Relaxed structures from a DFT study of Y on Ga's site in GaN (P63mc)

They can include metastable forms and reference structures, such as a clean host or a free molecule. Learned potentials proposed many of the starting structures, and made any amorphous part.

A periodic cell (Ga77N78Y), relaxed in HSE06:
156
Lattice="11.1469 -2.7582 5.178 -1.5924 -8.2745 10.356 6.3697 -5.5163 -10.356" pbc="T T T"
N 7.963 -6.433 -8.402
Ga 6.372 -7.356 -7.77
N 6.374 -7.359 -5.822
N 9.56 -7.359 -5.82
N 12.736 -7.342 -5.781
N 4.789 -4.589 -5.797
Ga 6.371 -9.194 -5.178
Ga 9.547 -9.194 -5.169
Ga 4.784 -6.438 -5.192
Ga 7.965 -6.446 -5.192
Ga 11.14 -6.431 -5.169
N 6.366 -9.195 -3.225
N 9.553 -9.2 -3.221
N 12.739 -9.195 -3.229
N 15.93 -9.186 -3.215
N 4.773 -6.459 -3.247
N 7.966 -6.461 -3.248
N 11.144 -6.434 -3.22
N 3.159 -3.667 -3.248
N 6.371 -3.676 -3.153
Ga 4.775 -10.114 -2.589
Ga 7.957 -10.11 -2.586
Ga 11.15 -10.115 -2.592
Ga 14.333 -10.108 -2.595
Ga 6.368 -7.355 -2.594
Ga 9.56 -7.365 -2.588
Ga 12.739 -7.359 -2.594
Ga 15.931 -7.35 -2.576
Ga 4.719 -4.627 -2.629
Ga 8.021 -4.629 -2.628
N 4.567 -4.712 -0.713
N 8.171 -4.714 -0.712
N 6.364 -12.869 -0.635
N 4.775 -10.116 -0.635
N 7.952 -10.099 -0.634
N 11.159 -10.117 -0.64
N 14.34 -10.1 -0.644
N 3.148 -7.401 -0.64
N 9.588 -7.398 -0.639
N 12.747 -7.359 -0.643
N 6.366 -7.344 -0.637
N 11.208 -4.601 -0.64
N 3.188 -1.84 -0.635
Y 6.37 -3.679 -0.072
Ga 4.774 -11.953 0.002
Ga 7.941 -11.929 0.005
Ga 11.151 -11.947 -0.005
Ga 14.349 -11.929 0
Ga 6.361 -9.187 0
Ga 9.567 -9.217 -0.001
Ga 12.745 -9.193 -0.004
Ga 4.724 -6.484 -0.008
Ga 8.01 -6.487 -0.007
Ga 11.158 -6.441 -0.007
Ga 14.328 -6.43 -0.015
Ga 3.11 -3.693 -0.008
Ga 1.591 -0.916 0
N 11.147 -11.955 1.95
N 12.738 -9.195 1.95
N 1.59 -6.435 1.948
N 4.77 -6.435 1.948
N 7.961 -6.436 1.95
N 11.137 -6.433 1.946
N 3.178 -3.68 1.949
N 9.554 -14.707 1.95
N 4.778 -11.95 1.956
N 14.331 -11.957 1.951
N 7.955 -11.949 1.958
N 3.188 -9.198 1.956
N 6.366 -9.19 1.954
N 9.555 -9.198 1.951
N 9.557 -3.679 1.952
N 6.367 -3.678 2.124
Ga 6.366 -12.869 2.597
Ga 9.552 -12.867 2.586
Ga 12.739 -12.872 2.59
Ga 4.779 -10.115 2.596
Ga 7.961 -10.108 2.584
Ga 11.146 -10.116 2.587
Ga 14.325 -10.122 2.587
Ga 3.18 -7.357 2.586
Ga 9.552 -7.359 2.587
Ga 12.724 -7.356 2.583
Ga 6.365 -7.349 2.583
Ga 1.585 -4.597 2.588
Ga 4.757 -4.606 2.631
Ga 7.979 -4.606 2.632
Ga 11.15 -4.597 2.59
Ga 3.187 -1.84 2.583
Ga 6.368 -1.82 2.632
N 14.329 -15.629 4.543
N 9.554 -12.873 4.536
N 12.731 -12.886 4.542
N 1.607 -10.111 4.533
N 7.964 -10.109 4.532
N 11.137 -10.121 4.538
N 3.182 -7.351 4.536
N 9.536 -7.359 4.539
N 12.678 -7.362 4.535
N 6.364 -7.347 4.535
N 1.59 -4.594 4.54
N 11.146 -4.594 4.544
N 6.367 -12.869 4.555
N 4.784 -10.115 4.555
N 4.761 -4.606 4.573
N 7.977 -4.602 4.575
Ga 12.74 -14.714 5.192
Ga 11.145 -11.956 5.174
Ga 14.319 -11.977 5.181
Ga 4.783 -11.948 5.212
Ga 7.971 -11.945 5.163
Ga 3.186 -9.187 5.166
Ga 6.38 -9.184 5.164
Ga 9.552 -9.195 5.176
Ga 12.724 -9.201 5.171
Ga 1.591 -6.431 5.176
Ga 4.771 -6.442 5.188
Ga 7.955 -6.44 5.187
Ga 11.115 -6.434 5.178
Ga 6.367 -3.68 5.169
Ga 9.56 -3.672 5.191
N 12.745 -14.712 7.142
N 11.155 -11.95 7.124
N 7.988 -11.942 7.107
N 3.166 -9.176 7.11
N 6.391 -9.177 7.108
N 9.558 -9.192 7.13
N 1.585 -6.428 7.128
N 4.776 -6.442 7.137
N 7.966 -6.432 7.134
N 11.141 -6.434 7.13
Ga 4.779 -10.045 7.729
Ga 9.569 -12.869 7.766
Ga 12.742 -12.871 7.765
Ga 1.592 -10.111 7.764
Ga 7.966 -10.112 7.762
Ga 11.148 -10.113 7.764
Ga -0.002 -7.352 7.767
Ga 9.554 -7.355 7.77
Ga 3.175 -7.343 7.768
Ga 6.376 -7.346 7.769
N 4.777 -9.875 9.646
N 7.961 -10.116 9.72
N 11.15 -10.11 9.718
N 9.558 -7.354 9.721
N 3.159 -7.301 9.719
N 6.396 -7.307 9.718
Ga 3.163 -9.125 10.35
Ga 8.035 -11.968 10.351
Ga 11.177 -11.947 10.359
Ga 9.558 -9.193 10.355
Ga 6.393 -9.129 10.352
N 11.148 -11.948 12.312
N 6.368 -9.194 12.308
N 9.552 -9.195 12.308
Ga 7.96 -10.114 12.944

A periodic cell (Ga77N78Y), relaxed in DD-r2SCAN (18.4% exact exchange):
156
Lattice="11.0986 -2.7462 5.1569 -1.5855 -8.2385 10.3138 6.342 -5.4924 -10.3138" pbc="T T T"
N 7.929 -6.405 -8.368
Ga 6.344 -7.324 -7.739
N 6.346 -7.328 -5.799
N 9.518 -7.328 -5.797
N 12.68 -7.31 -5.756
N 4.768 -4.569 -5.773
Ga 6.343 -9.154 -5.157
Ga 4.763 -6.41 -5.171
Ga 7.93 -6.419 -5.172
Ga 9.505 -9.154 -5.147
Ga 11.091 -6.403 -5.148
N 6.338 -9.155 -3.212
N 9.511 -9.161 -3.208
N 12.683 -9.156 -3.216
N 15.86 -9.146 -3.202
N 4.751 -6.432 -3.235
N 7.931 -6.434 -3.236
N 11.095 -6.406 -3.207
N 3.144 -3.651 -3.236
N 6.343 -3.66 -3.138
Ga 4.754 -10.071 -2.578
Ga 7.922 -10.066 -2.576
Ga 11.101 -10.072 -2.581
Ga 14.27 -10.064 -2.584
Ga 6.34 -7.324 -2.584
Ga 9.518 -7.334 -2.577
Ga 12.683 -7.327 -2.584
Ga 15.862 -7.318 -2.565
Ga 4.697 -4.608 -2.62
Ga 7.987 -4.61 -2.619
N 4.54 -4.696 -0.714
N 8.141 -4.698 -0.712
N 6.336 -12.814 -0.633
N 4.754 -10.073 -0.633
N 7.916 -10.055 -0.632
N 11.11 -10.074 -0.638
N 14.278 -10.056 -0.642
N 3.133 -7.371 -0.638
N 9.547 -7.368 -0.637
N 6.337 -7.312 -0.634
N 12.691 -7.328 -0.641
N 11.16 -4.582 -0.638
N 3.173 -1.832 -0.633
Y 6.341 -3.663 -0.074
Ga 4.752 -11.902 0.002
Ga 7.905 -11.877 0.005
Ga 11.102 -11.895 -0.005
Ga 14.287 -11.877 0.001
Ga 9.525 -9.178 -0.001
Ga 12.689 -9.154 -0.004
Ga 6.333 -9.147 0
Ga 4.702 -6.458 -0.008
Ga 7.976 -6.46 -0.007
Ga 11.109 -6.413 -0.008
Ga 14.265 -6.402 -0.015
Ga 3.094 -3.678 -0.008
Ga 1.583 -0.913 0
N 9.513 -14.643 1.942
N 4.757 -11.899 1.948
N 7.92 -11.897 1.95
N 11.098 -11.903 1.941
N 14.269 -11.905 1.943
N 3.174 -9.159 1.948
N 6.337 -9.15 1.946
N 9.514 -9.159 1.942
N 12.682 -9.156 1.942
N 1.583 -6.407 1.939
N 4.748 -6.408 1.94
N 7.926 -6.409 1.941
N 11.088 -6.406 1.938
N 3.163 -3.664 1.941
N 9.515 -3.664 1.944
N 6.339 -3.663 2.121
Ga 6.338 -12.814 2.587
Ga 9.51 -12.811 2.575
Ga 12.683 -12.816 2.58
Ga 4.758 -10.072 2.586
Ga 7.926 -10.065 2.573
Ga 11.097 -10.073 2.576
Ga 14.262 -10.079 2.577
Ga 3.165 -7.325 2.575
Ga 6.337 -7.317 2.573
Ga 9.51 -7.328 2.576
Ga 12.668 -7.324 2.573
Ga 1.577 -4.578 2.577
Ga 4.735 -4.587 2.621
Ga 7.944 -4.586 2.622
Ga 11.102 -4.578 2.58
Ga 3.173 -1.833 2.573
Ga 6.34 -1.812 2.623
N 14.266 -15.562 4.525
N 6.339 -12.814 4.537
N 9.512 -12.818 4.516
N 12.675 -12.831 4.523
N 1.6 -10.067 4.514
N 4.763 -10.072 4.536
N 7.929 -10.066 4.513
N 11.088 -10.077 4.519
N 3.167 -7.319 4.517
N 6.335 -7.315 4.517
N 9.493 -7.328 4.52
N 12.62 -7.331 4.516
N 1.583 -4.575 4.521
N 11.097 -4.575 4.526
N 4.739 -4.587 4.555
N 7.942 -4.583 4.557
Ga 7.936 -11.894 5.142
Ga 12.668 -9.161 5.15
Ga 3.172 -9.147 5.144
Ga 6.352 -9.145 5.142
Ga 6.338 -3.664 5.148
Ga 12.684 -14.651 5.171
Ga 4.762 -11.897 5.192
Ga 11.096 -11.905 5.153
Ga 14.256 -11.927 5.16
Ga 9.51 -9.156 5.155
Ga 1.584 -6.403 5.155
Ga 4.75 -6.415 5.167
Ga 7.92 -6.412 5.166
Ga 11.065 -6.406 5.157
Ga 9.518 -3.656 5.17
N 12.689 -14.648 7.113
N 7.953 -11.89 7.077
N 11.107 -11.899 7.095
N 9.516 -9.152 7.1
N 3.151 -9.136 7.08
N 6.364 -9.137 7.078
N 1.577 -6.401 7.098
N 4.755 -6.414 7.108
N 7.931 -6.405 7.105
N 11.092 -6.407 7.1
Ga 9.527 -12.814 7.735
Ga 12.686 -12.815 7.733
Ga 1.585 -10.068 7.732
Ga 7.931 -10.068 7.73
Ga 11.099 -10.07 7.732
Ga 4.758 -10 7.696
Ga -0.003 -7.32 7.736
Ga 3.16 -7.311 7.737
Ga 6.348 -7.314 7.738
Ga 9.511 -7.323 7.738
N 4.756 -9.824 9.603
N 7.926 -10.073 9.68
N 11.101 -10.067 9.678
N 3.143 -7.268 9.679
N 6.369 -7.275 9.678
N 9.517 -7.323 9.681
Ga 8.001 -11.916 10.309
Ga 11.129 -11.895 10.317
Ga 9.516 -9.153 10.313
Ga 3.148 -9.084 10.308
Ga 6.366 -9.088 10.31
N 11.099 -11.896 12.262
N 6.34 -9.155 12.258
N 9.51 -9.155 12.257
Ga 7.925 -10.071 12.892

A periodic cell (Ga77N78Y), relaxed in r2SCAN:
156
Lattice="11.1433 -2.7573 5.1844 -1.5919 -8.2718 10.3687 6.3676 -5.5145 -10.3687" pbc="T T T"
N 7.96 -6.431 -8.414
Ga 6.369 -7.354 -7.779
N 6.371 -7.357 -5.831
N 9.557 -7.357 -5.829
N 12.731 -7.34 -5.788
N 4.787 -4.587 -5.806
Ga 6.368 -9.191 -5.183
Ga 9.543 -9.191 -5.174
Ga 4.783 -6.436 -5.197
Ga 7.962 -6.445 -5.198
Ga 11.136 -6.429 -5.174
N 4.77 -6.457 -3.253
N 7.963 -6.459 -3.254
N 3.157 -3.666 -3.254
N 6.363 -9.192 -3.23
N 9.549 -9.198 -3.226
N 12.734 -9.193 -3.234
N 15.924 -9.183 -3.22
N 11.14 -6.432 -3.224
N 6.369 -3.675 -3.159
Ga 4.773 -10.112 -2.591
Ga 7.954 -10.107 -2.588
Ga 11.146 -10.113 -2.594
Ga 14.328 -10.105 -2.597
Ga 6.366 -7.353 -2.597
Ga 9.556 -7.363 -2.589
Ga 12.735 -7.357 -2.596
Ga 15.926 -7.348 -2.578
Ga 4.717 -4.626 -2.632
Ga 8.019 -4.628 -2.631
N 4.56 -4.713 -0.718
N 8.172 -4.716 -0.717
N 6.361 -12.865 -0.637
N 4.773 -10.113 -0.638
N 7.948 -10.095 -0.636
N 11.155 -10.115 -0.642
N 14.335 -10.097 -0.646
N 3.146 -7.4 -0.642
N 9.585 -7.397 -0.641
N 12.742 -7.357 -0.646
N 6.363 -7.342 -0.639
N 11.204 -4.6 -0.642
N 3.186 -1.839 -0.637
Y 6.367 -3.678 -0.069
Ga 4.771 -11.95 0.003
Ga 7.937 -11.925 0.006
Ga 11.147 -11.944 -0.004
Ga 14.344 -11.925 0.002
Ga 6.358 -9.184 0.001
Ga 9.563 -9.215 0
Ga 12.741 -9.191 -0.003
Ga 4.722 -6.482 -0.007
Ga 8.007 -6.485 -0.006
Ga 11.154 -6.439 -0.007
Ga 14.323 -6.428 -0.014
Ga 3.108 -3.692 -0.007
Ga 1.59 -0.917 0.001
N 1.589 -6.433 1.949
N 4.768 -6.433 1.949
N 11.133 -6.432 1.947
N 9.551 -14.703 1.951
N 11.143 -11.951 1.951
N 14.326 -11.953 1.953
N 4.776 -11.947 1.957
N 7.952 -11.945 1.959
N 3.187 -9.196 1.957
N 6.363 -9.187 1.955
N 9.552 -9.196 1.952
N 12.733 -9.193 1.951
N 7.958 -6.434 1.951
N 3.176 -3.679 1.95
N 9.553 -3.678 1.953
N 6.365 -3.678 2.132
Ga 6.363 -12.865 2.601
Ga 9.549 -12.863 2.59
Ga 12.735 -12.868 2.594
Ga 4.777 -10.112 2.6
Ga 7.958 -10.105 2.588
Ga 11.142 -10.114 2.591
Ga 14.32 -10.119 2.591
Ga 3.178 -7.354 2.59
Ga 9.548 -7.357 2.591
Ga 12.719 -7.353 2.588
Ga 6.363 -7.347 2.587
Ga 1.583 -4.596 2.592
Ga 4.755 -4.605 2.636
Ga 7.976 -4.605 2.637
Ga 11.146 -4.596 2.595
Ga 3.186 -1.84 2.587
Ga 6.366 -1.82 2.638
N 14.324 -15.625 4.548
N 9.551 -12.869 4.54
N 12.726 -12.882 4.546
N 1.607 -10.108 4.537
N 7.961 -10.106 4.536
N 11.133 -10.118 4.542
N 9.532 -7.357 4.543
N 12.672 -7.36 4.539
N 3.18 -7.349 4.54
N 6.361 -7.344 4.54
N 1.589 -4.593 4.544
N 11.142 -4.593 4.548
N 6.365 -12.866 4.559
N 4.782 -10.112 4.559
N 4.759 -4.605 4.578
N 7.974 -4.601 4.58
Ga 12.735 -14.71 5.2
Ga 11.141 -11.953 5.181
Ga 14.314 -11.974 5.188
Ga 4.781 -11.945 5.219
Ga 7.967 -11.942 5.17
Ga 3.184 -9.184 5.173
Ga 6.378 -9.182 5.171
Ga 9.549 -9.193 5.183
Ga 12.72 -9.198 5.178
Ga 1.59 -6.429 5.184
Ga 4.769 -6.441 5.196
Ga 7.952 -6.438 5.195
Ga 11.11 -6.432 5.186
Ga 6.364 -3.679 5.176
Ga 9.557 -3.671 5.199
N 12.74 -14.707 7.15
N 7.985 -11.938 7.114
N 11.151 -11.947 7.132
N 3.164 -9.173 7.117
N 6.389 -9.174 7.115
N 9.554 -9.189 7.137
N 1.584 -6.427 7.135
N 4.774 -6.44 7.145
N 7.963 -6.431 7.142
N 11.137 -6.433 7.137
Ga 4.777 -10.042 7.739
Ga 9.566 -12.865 7.777
Ga 12.737 -12.867 7.775
Ga 1.591 -10.108 7.774
Ga 7.963 -10.109 7.772
Ga 11.144 -10.11 7.774
Ga 9.55 -7.353 7.78
Ga -0.003 -7.35 7.778
Ga 3.173 -7.341 7.779
Ga 6.374 -7.344 7.78
N 7.958 -10.113 9.73
N 11.146 -10.107 9.728
N 4.775 -9.866 9.653
N 9.555 -7.352 9.732
N 3.156 -7.298 9.729
N 6.395 -7.305 9.729
Ga 8.032 -11.964 10.364
Ga 11.173 -11.943 10.373
Ga 9.554 -9.19 10.369
Ga 3.161 -9.122 10.363
Ga 6.391 -9.126 10.365
N 11.144 -11.944 12.326
N 6.366 -9.192 12.322
N 9.548 -9.192 12.322
Ga 7.957 -10.111 12.961
